Relaxed structures from a DFT study of As on Al's site in Al2O3 (R-3c)

They can include metastable forms and reference structures, such as a clean host or a free molecule. Learned potentials proposed many of the starting structures, and made any amorphous part.

A periodic cell (Al151AsO228), relaxed in r2SCAN:
380
Lattice="4.7594 8.2436 12.996 -4.7594 8.2436 -12.996 -11.8986 6.8697 8.664" pbc="T T T"
Al -4.759 8.243 -11.081
Al -7.148 9.61 -10.581
O -4.029 6.983 -9.752
O -4.033 9.506 -9.752
Al -9.518 10.991 -8.903
Al -4.759 8.243 -8.426
O -3.11 5.609 -7.582
O -3.109 8.133 -7.585
O -5.488 9.728 -7.585
O -8.058 10.99 -7.581
O -3.302 10.99 -7.582
O -10.244 12.252 -7.581
Al -7.137 9.616 -6.74
Al -2.381 6.872 -6.259
Al -9.513 10.988 -6.257
Al -4.761 10.989 -6.259
O -4.031 6.76 -5.417
O -6.408 8.354 -5.417
O -8.593 9.615 -5.416
O -3.839 9.616 -5.417
O -6.41 10.878 -5.416
O -8.788 12.475 -5.417
O -4.036 12.473 -5.419
O -10.968 13.742 -5.414
Al -2.381 4.13 -4.579
Al -4.759 8.244 -4.575
Al -11.873 12.353 -4.574
Al -7.141 12.362 -4.575
Al -2.386 12.361 -4.578
Al -4.761 5.498 -4.091
Al -7.138 9.616 -4.092
Al -2.38 9.616 -4.091
Al -14.258 13.706 -4.077
Al -9.516 13.742 -4.091
Al -4.772 13.736 -4.095
O -3.113 5.389 -3.25
O -5.489 6.982 -3.25
O -8.059 8.243 -3.25
O -3.302 8.244 -3.25
O -5.489 9.506 -3.25
O -7.87 11.1 -3.251
O -3.111 11.098 -3.25
O -10.435 12.364 -3.25
O -7.871 13.626 -3.251
O -3.126 13.613 -3.255
O -15.01 15.223 -3.273
O -10.245 9.503 -3.249
O -5.686 12.363 -3.25
O -12.618 13.624 -3.245
O -10.247 15.226 -3.249
Al -7.139 6.871 -2.408
Al -2.381 6.872 -2.408
Al -9.519 10.988 -2.408
Al -4.762 10.99 -2.408
Al -11.895 15.113 -2.405
Al -7.145 15.11 -2.408
Al -2.385 4.126 -1.926
Al -4.761 8.244 -1.926
Al -11.897 12.362 -1.922
Al -7.145 12.361 -1.926
Al -2.382 12.359 -1.926
Al -14.28 16.498 -1.916
O -1.454 2.748 -1.09
O -4.035 4.015 -1.083
O -1.658 5.613 -1.082
O -3.841 6.872 -1.083
O -6.411 8.133 -1.085
O -1.653 8.134 -1.084
O -8.79 9.728 -1.085
O -4.033 9.726 -1.083
O -10.976 10.99 -1.083
O -6.22 10.989 -1.085
O -1.46 10.987 -1.082
O -4.034 12.246 -1.082
O -13.545 12.251 -1.077
O -8.793 12.253 -1.084
O -6.428 13.844 -1.082
O -11.17 13.851 -1.083
O -1.654 13.855 -1.09
O -13.359 15.115 -1.089
O -8.603 15.114 -1.083
O -3.896 15.077 -1.093
O -11.17 16.377 -1.083
Al -4.762 5.5 -0.243
Al -7.141 9.617 -0.244
Al -2.383 9.616 -0.242
Al -14.276 13.739 -0.244
Al -9.521 13.739 -0.242
Al -4.784 13.723 -0.242
Al -7.14 6.871 0.24
Al -2.385 6.871 0.241
Al -9.519 10.993 0.241
Al -4.76 10.986 0.241
Al 0.004 10.971 0.242
Al -11.898 15.115 0.242
Al -7.146 15.114 0.243
Al 0.019 2.782 0.254
Al -2.42 15.112 0.255
O -0.92 1.372 1.058
O -3.119 2.643 1.084
O -5.493 4.237 1.083
O -0.731 4.243 1.087
O -3.303 5.497 1.084
O -5.489 6.76 1.082
O -0.732 6.763 1.082
O -7.867 8.358 1.078
O -3.111 8.355 1.083
O -10.44 9.62 1.08
O -5.681 9.617 1.083
O -0.923 9.613 1.085
O -12.627 10.881 1.081
O -7.869 10.881 1.081
O -3.11 10.878 1.084
O -10.249 12.478 1.082
O -5.493 12.472 1.082
O -0.73 12.465 1.084
O -12.821 13.742 1.08
O -8.065 13.74 1.084
O -3.31 13.733 1.087
O -10.249 15.003 1.083
O -5.499 14.998 1.09
O -0.729 15.005 1.059
O -12.628 16.597 1.083
O -7.873 16.599 1.084
O -3.132 16.602 1.116
O -10.441 17.861 1.082
Al -2.381 4.125 1.927
Al -9.518 8.244 1.915
Al -4.76 8.244 1.925
Al 0.001 8.243 1.927
Al -11.9 12.367 1.921
Al -7.143 12.365 1.925
Al -2.383 12.362 1.928
Al -14.279 16.487 1.924
Al -9.521 16.488 1.925
Al -4.776 16.487 1.935
Al -4.759 5.497 2.407
Al 0.002 5.497 2.41
Al -11.9 9.62 2.407
Al -7.136 9.619 2.405
Al -2.38 9.616 2.409
Al -9.52 13.741 2.407
Al -4.763 13.739 2.41
Al 0.01 13.735 2.416
Al -11.9 17.86 2.407
Al -7.144 17.863 2.408
O -1.651 2.856 3.243
O -3.837 4.122 3.249
O -6.406 5.383 3.247
O -1.651 5.384 3.249
O -8.774 6.986 3.231
O -4.03 6.981 3.248
O -10.969 8.245 3.237
O -6.214 8.245 3.248
O -1.459 8.242 3.25
O -8.785 9.512 3.245
O -4.03 9.507 3.249
O 0.728 9.504 3.249
O -11.17 11.106 3.247
O -6.409 11.104 3.248
O -1.651 11.102 3.249
O -13.357 12.372 3.244
O -8.596 12.368 3.247
O -3.837 12.365 3.25
O -11.171 13.632 3.246
O -1.648 13.629 3.244
O -13.55 15.225 3.248
O -8.79 15.225 3.249
O -10.978 16.488 3.248
O -1.456 16.485 3.244
O -13.551 17.748 3.247
O -8.791 17.749 3.248
O -11.168 19.341 3.247
O 0.922 4.127 3.256
O 0.727 6.982 3.25
O 0.921 12.359 3.259
O -6.412 13.628 3.25
O -4.035 15.221 3.256
O -6.221 16.489 3.251
O -4.035 17.752 3.258
Al 0 2.749 4.088
Al -7.132 6.868 4.086
Al -2.381 6.869 4.09
Al -9.517 10.999 4.089
Al -4.759 10.992 4.09
Al -0.001 10.988 4.092
Al -11.899 15.117 4.089
Al -7.14 15.113 4.092
Al -2.38 15.111 4.089
Al -9.515 19.232 4.091
Al -2.38 4.122 4.574
Al -4.757 8.246 4.574
Al -0.002 8.243 4.574
Al -9.501 8.256 4.556
Al -11.896 12.377 4.568
Al -7.136 12.368 4.574
Al -2.379 12.364 4.575
Al -9.517 16.486 4.574
Al -4.758 16.487 4.578
Al -11.898 20.589 4.557
O -10.376 6.829 5.343
O -0.731 4.009 5.412
O -7.847 5.602 5.41
O -3.109 5.607 5.414
O 1.649 5.607 5.413
O -5.676 6.871 5.414
O -0.923 6.868 5.415
O -7.86 8.136 5.413
O -3.108 8.133 5.414
O 1.648 8.132 5.413
O -10.237 9.742 5.406
O -5.485 9.731 5.415
O -0.73 9.728 5.414
O -12.826 11.013 5.409
O -8.054 10.998 5.416
O -3.3 10.992 5.415
O 1.455 10.99 5.414
O -10.242 12.265 5.408
O -5.485 12.256 5.414
O -0.731 12.255 5.416
O -12.628 13.855 5.415
O -7.866 13.853 5.415
O -3.106 13.85 5.414
O -10.44 15.115 5.412
O -5.68 15.113 5.416
O -0.92 15.113 5.411
O -12.628 16.376 5.414
O -7.866 16.375 5.415
O -3.106 16.375 5.414
O -10.246 17.966 5.417
O -5.486 17.971 5.417
O -12.822 19.228 5.414
O -8.055 19.227 5.409
O -10.243 20.483 5.407
Al -11.888 9.671 6.247
Al -4.757 5.495 6.256
Al -0.001 5.494 6.254
Al -7.133 9.624 6.257
Al -2.379 9.617 6.257
Al -9.517 13.746 6.256
Al -4.757 13.741 6.256
Al 0 13.74 6.256
Al -11.897 17.857 6.257
Al -7.134 17.858 6.257
Al -7.133 6.873 6.738
Al -2.379 6.87 6.739
Al 2.378 6.868 6.739
Al -9.511 11.003 6.744
Al -4.753 10.995 6.739
Al -0.002 10.994 6.739
Al -11.9 15.114 6.737
Al -7.136 15.113 6.74
Al -2.378 15.114 6.739
Al -9.512 19.224 6.745
O -1.461 5.493 7.578
O -8.792 6.755 7.574
O -4.027 6.759 7.581
O 0.726 6.756 7.58
O -6.404 8.357 7.581
O -1.653 8.355 7.579
O -11.062 8.552 7.612
O -8.57 9.637 7.587
O -3.836 9.618 7.581
O 0.915 9.619 7.579
O -11.172 10.947 7.571
O -6.397 10.888 7.584
O -1.651 10.881 7.581
O -8.784 12.485 7.583
O -4.026 12.48 7.58
O 0.727 12.48 7.579
O -6.213 13.741 7.581
O -1.458 13.741 7.58
O -10.973 13.754 7.582
O -8.785 15.004 7.581
O -4.027 15.003 7.58
O -11.169 16.588 7.584
O -6.406 16.594 7.581
O -8.591 17.853 7.583
O -11.167 19.093 7.587
O -6.396 19.113 7.583
O -8.73 20.689 7.571
O -10.86 21.793 7.612
Al -4.756 8.243 8.422
Al -0.007 8.242 8.422
Al -9.467 8.262 8.444
Al -11.902 12.393 8.422
Al -7.134 12.371 8.423
Al -2.378 12.367 8.422
Al -9.516 16.483 8.423
Al -4.757 16.486 8.422
Al -11.909 20.556 8.445
Al -7.123 9.632 8.906
Al -2.383 9.619 8.906
Al 2.361 9.628 8.889
Al -9.515 13.741 8.907
Al -4.756 13.741 8.905
Al -7.136 17.856 8.907
O -0.741 6.98 9.74
O -8.05 8.249 9.748
O -3.303 8.244 9.747
O 1.441 8.247 9.738
O -5.484 9.509 9.749
O -0.738 9.508 9.749
O -3.11 11.105 9.746
O 1.644 11.108 9.745
O -5.677 12.369 9.748
O -0.924 12.368 9.746
O -7.864 13.631 9.748
O -3.108 13.63 9.747
O -10.246 15.223 9.75
O -5.486 15.224 9.747
O -8.058 16.484 9.748
O -10.233 9.524 9.78
O -7.861 11.11 9.751
O -10.439 12.375 9.754
O -10.246 17.742 9.751
O -7.86 19.339 9.754
O -10.433 20.587 9.78
Al 2.328 6.853 10.579
Al -9.51 11.005 10.599
Al -4.757 10.995 10.59
Al -0.008 10.994 10.589
Al -7.136 15.114 10.588
Al -9.511 19.221 10.599
Al -4.76 8.246 11.072
Al -0.015 8.244 11.076
Al -7.135 12.369 11.072
Al -2.384 12.37 11.071
Al -9.519 16.482 11.073
Al -4.759 16.487 11.071
O -1.662 8.132 11.915
O 2.884 8.127 11.944
O -8.785 9.732 11.922
O -4.033 9.731 11.914
O 0.698 9.742 11.919
O -6.216 10.993 11.913
O -1.471 10.999 11.916
O -8.787 12.257 11.915
O -4.032 12.257 11.912
O -6.409 13.852 11.913
O -1.652 13.853 11.912
O -8.597 15.112 11.913
O -3.837 15.114 11.912
O -6.409 16.376 11.912
O -8.79 17.968 11.915
Al -7.137 9.619 12.756
Al -2.387 9.619 12.756
Al 2.338 9.653 12.776
Al -9.52 13.74 12.755
Al -4.759 13.741 12.754
Al -7.137 17.861 12.754
Al -9.518 10.991 13.242
Al -4.761 10.993 13.238
Al -0.021 10.998 13.238
Al -7.139 15.114 13.236
Al -9.52 19.234 13.242
O -0.931 9.62 14.083
O -7.866 10.879 14.078
O -3.113 10.882 14.081
O -5.489 12.477 14.076
O -8.063 13.74 14.076
O -3.301 13.739 14.075
O -5.488 15.002 14.075
O -7.867 16.6 14.075
Al -7.14 12.366 14.913
Al -2.383 12.368 14.92
Al -9.519 16.488 14.913
Al -4.759 13.741 15.402
O -1.65 11.103 16.245
O -8.603 12.35 16.228
O -3.836 12.367 16.244
O -6.415 13.623 16.233
O -8.795 15.231 16.233
O -8.801 17.762 16.228
Al -7.14 15.115 17.073
Al -2.372 12.359 17.566
O -7.937 13.816 18.339
O -7.865 16.454 18.339
Al -4.719 13.705 19.244
As -7.14 15.114 19.84

A periodic cell (Al151AsO228, charge -1, net moment 1 μB), relaxed in r2SCAN:
380
Lattice="4.7594 8.2436 12.996 -4.7594 8.2436 -12.996 -11.8986 6.8697 8.664" pbc="T T T"
Al -4.759 8.243 -11.115
Al -7.149 9.612 -10.578
O -4.029 6.984 -9.756
O -4.034 9.506 -9.756
Al -9.522 10.994 -8.903
Al -4.758 8.243 -8.44
O -3.111 5.608 -7.583
O -3.109 8.133 -7.588
O -5.488 9.727 -7.588
O -8.057 10.991 -7.579
O -3.302 10.989 -7.583
O -10.243 12.251 -7.579
Al -7.134 9.616 -6.742
Al -2.38 6.871 -6.26
Al -9.51 10.987 -6.257
Al -4.759 10.99 -6.26
O -4.032 6.762 -5.42
O -6.407 8.354 -5.419
O -8.591 9.613 -5.416
O -3.841 9.614 -5.42
O -6.409 10.877 -5.417
O -8.785 12.474 -5.417
O -4.038 12.47 -5.419
O -10.962 13.743 -5.413
Al -2.381 4.127 -4.581
Al -4.759 8.243 -4.576
Al -11.862 12.349 -4.576
Al -7.138 12.363 -4.575
Al -2.384 12.362 -4.581
Al -4.761 5.497 -4.092
Al -7.138 9.616 -4.093
Al -2.38 9.617 -4.092
Al -14.237 13.683 -4.09
Al -9.514 13.742 -4.092
Al -4.766 13.739 -4.091
O -3.115 5.393 -3.252
O -5.49 6.982 -3.252
O -8.058 8.243 -3.252
O -3.303 8.244 -3.251
O -5.49 9.506 -3.252
O -7.87 11.099 -3.251
O -3.115 11.094 -3.252
O -10.43 12.362 -3.251
O -3.126 13.61 -3.252
O -14.981 15.218 -3.261
O -10.244 9.502 -3.249
O -5.687 12.362 -3.249
O -12.608 13.621 -3.24
O -7.872 13.625 -3.25
O -10.245 15.225 -3.248
Al -7.139 6.872 -2.407
Al -2.382 6.87 -2.409
Al -9.518 10.986 -2.406
Al -4.761 10.99 -2.409
Al -11.892 15.113 -2.403
Al -7.145 15.11 -2.407
Al -2.378 4.12 -1.931
Al -4.762 8.244 -1.927
Al -11.896 12.36 -1.921
Al -7.147 12.359 -1.927
Al -2.381 12.37 -1.931
Al -14.278 16.498 -1.914
O -1.455 2.745 -1.082
O -4.036 4.018 -1.083
O -1.663 5.617 -1.081
O -3.844 6.874 -1.083
O -6.411 8.134 -1.087
O -1.655 8.135 -1.085
O -8.789 9.728 -1.088
O -4.034 9.723 -1.083
O -10.974 10.989 -1.083
O -6.221 10.987 -1.086
O -1.463 10.987 -1.083
O -4.035 12.24 -1.081
O -13.544 12.25 -1.076
O -8.793 12.252 -1.084
O -11.168 13.849 -1.081
O -6.436 13.84 -1.079
O -1.651 13.856 -1.082
O -13.354 15.116 -1.085
O -8.605 15.114 -1.082
O -3.917 15.06 -1.087
O -11.168 16.376 -1.082
Al -4.763 5.501 -0.244
Al -7.142 9.615 -0.243
Al -2.384 9.617 -0.244
Al -14.276 13.738 -0.246
Al -9.52 13.737 -0.24
Al -4.793 13.715 -0.245
Al 0.028 2.811 0.241
Al -7.144 6.871 0.243
Al -2.387 6.872 0.24
Al -9.521 10.99 0.243
Al -4.761 10.984 0.24
Al 0.005 10.961 0.24
Al -11.898 15.113 0.244
Al -7.147 15.115 0.243
Al -2.45 15.106 0.241
O -0.931 1.4 1.072
O -3.133 2.65 1.088
O -5.498 4.241 1.084
O -0.734 4.252 1.092
O -3.306 5.499 1.085
O -5.491 6.762 1.082
O -0.733 6.768 1.082
O -7.867 8.363 1.072
O -3.112 8.355 1.083
O -10.438 9.62 1.078
O -5.68 9.617 1.082
O -0.925 9.609 1.085
O -12.625 10.883 1.076
O -7.868 10.883 1.079
O -3.111 10.876 1.084
O -10.249 12.477 1.083
O -5.497 12.469 1.082
O -0.729 12.451 1.088
O -12.821 13.74 1.081
O -8.066 13.74 1.085
O -3.318 13.726 1.092
O -10.249 15.002 1.084
O -5.506 14.997 1.097
O -0.749 14.982 1.072
O -12.627 16.595 1.084
O -7.875 16.599 1.084
O -3.14 16.605 1.125
O -10.439 17.858 1.08
Al -2.384 4.128 1.929
Al -9.524 8.242 1.926
Al -4.761 8.244 1.926
Al 0.002 8.242 1.929
Al -11.901 12.359 1.924
Al -7.146 12.364 1.926
Al -2.383 12.359 1.928
Al -14.279 16.485 1.923
Al -9.523 16.487 1.926
Al -4.781 16.488 1.937
Al -4.762 5.497 2.407
Al 0.002 5.498 2.411
Al -11.899 9.601 2.424
Al -7.139 9.617 2.405
Al -2.38 9.614 2.408
Al -9.522 13.739 2.408
Al -4.764 13.738 2.41
Al 0.01 13.733 2.418
Al -11.901 17.862 2.407
Al -7.146 17.867 2.409
O -1.655 2.859 3.247
O -6.404 5.383 3.248
O -8.747 6.99 3.201
O -4.028 6.981 3.248
O -10.961 8.244 3.239
O -6.208 8.247 3.246
O -8.777 9.517 3.243
O -4.028 9.507 3.25
O 0.726 9.504 3.247
O -11.172 11.107 3.247
O -6.407 11.104 3.247
O -13.359 12.374 3.245
O -8.596 12.367 3.246
O -11.171 13.632 3.246
O -1.65 13.624 3.247
O -13.551 15.223 3.248
O -8.79 15.224 3.249
O -10.978 16.485 3.246
O -1.457 16.484 3.24
O -13.554 17.741 3.246
O -8.792 17.748 3.249
O -11.168 19.331 3.245
O -3.839 4.124 3.251
O 0.922 4.128 3.257
O -1.652 5.387 3.251
O 0.726 6.983 3.251
O -1.46 8.242 3.25
O -1.652 11.1 3.25
O -3.839 12.363 3.251
O 0.92 12.357 3.262
O -6.412 13.627 3.252
O -4.037 15.221 3.259
O -6.223 16.49 3.253
O -4.037 17.754 3.263
Al 0.001 2.749 4.086
Al -7.136 6.87 4.084
Al -2.38 6.87 4.092
Al -9.517 10.992 4.091
Al -4.76 10.991 4.091
Al 0 10.986 4.094
Al -11.899 15.114 4.088
Al -7.141 15.113 4.092
Al -2.379 15.112 4.086
Al -9.522 19.235 4.092
Al -2.379 4.123 4.576
Al -9.509 8.243 4.554
Al -4.759 8.245 4.574
Al 0.001 8.242 4.577
Al -11.896 12.371 4.573
Al -7.137 12.367 4.575
Al -2.379 12.364 4.575
Al -9.518 16.488 4.574
Al -4.758 16.488 4.579
Al -11.906 20.602 4.555
O -10.325 6.834 5.299
O -0.73 4.009 5.413
O -7.845 5.603 5.413
O -3.108 5.607 5.415
O 1.646 5.608 5.408
O -5.671 6.871 5.414
O -0.923 6.869 5.416
O -7.85 8.141 5.409
O -3.108 8.133 5.415
O 1.647 8.134 5.411
O -5.483 9.733 5.415
O -0.734 9.728 5.412
O -10.229 9.755 5.398
O -12.828 11.015 5.412
O -8.05 11.003 5.418
O -3.299 10.992 5.416
O 1.45 10.987 5.409
O -10.241 12.271 5.406
O -5.484 12.258 5.413
O -0.733 12.255 5.416
O -12.628 13.855 5.415
O -7.865 13.854 5.416
O -3.107 13.851 5.414
O -10.439 15.115 5.412
O -5.679 15.114 5.416
O -0.92 15.113 5.408
O -12.628 16.373 5.413
O -7.865 16.374 5.415
O -3.105 16.376 5.414
O -10.243 17.96 5.418
O -5.484 17.97 5.419
O -12.824 19.218 5.41
O -8.049 19.222 5.408
O -10.235 20.47 5.399
Al -11.899 9.609 6.205
Al -4.758 5.496 6.256
Al 0.007 5.496 6.256
Al -7.135 9.625 6.254
Al -2.378 9.616 6.258
Al -9.517 13.745 6.256
Al -4.757 13.741 6.256
Al -0.001 13.741 6.255
Al -11.895 17.858 6.254
Al -7.135 17.859 6.258
Al -7.142 6.868 6.734
Al -2.376 6.869 6.74
Al -9.528 11.001 6.743
Al -4.752 10.995 6.739
Al 0 10.993 6.739
Al -11.901 15.115 6.735
Al -7.136 15.113 6.74
Al -2.378 15.114 6.736
Al -9.506 19.24 6.744
Al 2.394 6.879 6.757
O -1.461 5.492 7.578
O -8.794 6.758 7.582
O -4.023 6.759 7.582
O 0.726 6.754 7.579
O -6.402 8.356 7.581
O -1.653 8.356 7.578
O -11.012 8.626 7.597
O -8.556 9.648 7.589
O -3.836 9.618 7.581
O 0.906 9.624 7.577
O -6.39 10.892 7.586
O -1.653 10.883 7.579
O -11.178 10.973 7.576
O -8.785 12.486 7.583
O -4.025 12.481 7.579
O 0.722 12.485 7.578
O -6.213 13.742 7.58
O -1.46 13.743 7.579
O -10.973 13.761 7.584
O -8.784 15.005 7.581
O -4.027 15.004 7.579
O -11.17 16.582 7.586
O -6.405 16.592 7.582
O -8.589 17.854 7.583
O -11.164 19.076 7.589
O -6.388 19.108 7.586
O -8.705 20.681 7.577
O -10.821 21.712 7.598
Al -4.755 8.242 8.421
Al -0.002 8.245 8.423
Al -9.444 8.276 8.449
Al -11.904 12.404 8.42
Al -7.135 12.372 8.423
Al -2.378 12.367 8.422
Al -9.514 16.484 8.423
Al -4.757 16.486 8.423
Al -11.909 20.53 8.449
Al -7.114 9.639 8.904
Al -2.382 9.619 8.907
Al 2.375 9.628 8.887
Al -9.514 13.741 8.908
Al -4.757 13.741 8.906
Al -7.136 17.854 8.908
O -0.748 6.977 9.739
O -3.304 8.244 9.747
O 1.424 8.247 9.731
O -5.48 9.511 9.749
O -3.112 11.106 9.744
O 1.634 11.115 9.742
O -5.676 12.37 9.748
O -0.928 12.37 9.746
O -7.863 13.633 9.747
O -3.109 13.632 9.746
O -5.486 15.224 9.747
O -8.057 16.483 9.748
O -8.038 8.257 9.751
O -10.227 9.528 9.788
O -0.745 9.51 9.751
O -7.858 11.113 9.752
O -10.438 12.38 9.76
O -10.245 15.222 9.751
O -10.244 17.738 9.752
O -7.855 19.335 9.76
O -10.432 20.58 9.789
Al 2.386 6.875 10.537
Al -9.508 11.008 10.603
Al -4.757 10.997 10.592
Al -0.009 10.992 10.586
Al -7.136 15.114 10.595
Al -9.509 19.218 10.603
Al -4.759 8.246 11.072
Al -0.004 8.232 11.076
Al -7.134 12.37 11.074
Al -2.386 12.372 11.071
Al -9.517 16.48 11.074
Al -4.76 16.485 11.073
O -1.663 8.13 11.916
O 2.793 8.133 11.929
O -8.783 9.732 11.925
O -4.032 9.731 11.913
O 0.681 9.749 11.922
O -6.215 10.992 11.911
O -1.478 11.004 11.918
O -8.786 12.257 11.915
O -4.033 12.257 11.911
O -6.408 13.852 11.912
O -1.651 13.855 11.91
O -8.597 15.111 11.913
O -3.837 15.114 11.91
O -6.409 16.377 11.911
O -8.79 17.967 11.915
Al -7.136 9.62 12.758
Al -2.388 9.617 12.755
Al 2.313 9.667 12.781
Al -9.52 13.741 12.764
Al -4.76 13.741 12.763
Al -7.138 17.86 12.763
Al -9.515 10.993 13.246
Al -4.763 10.995 13.24
Al -0.032 11.004 13.237
Al -7.14 15.113 13.247
Al -9.519 19.23 13.246
O -0.936 9.621 14.085
O -7.861 10.876 14.073
O -3.115 10.882 14.083
O -5.489 12.475 14.075
O -8.064 13.739 14.071
O -3.302 13.737 14.069
O -5.487 15.001 14.07
O -7.867 16.601 14.071
Al -7.14 12.372 14.924
Al -2.391 12.374 14.923
Al -9.514 16.484 14.924
Al -4.777 13.75 15.42
O -1.65 11.104 16.245
O -8.613 12.325 16.198
O -3.835 12.368 16.244
O -6.42 13.616 16.236
O -8.799 15.239 16.236
O -8.819 17.783 16.198
Al -7.14 15.114 17.253
Al -2.377 12.362 17.571
O -7.959 13.769 18.296
O -7.895 16.495 18.295
Al -4.768 13.745 19.202
As -7.14 15.114 20.356
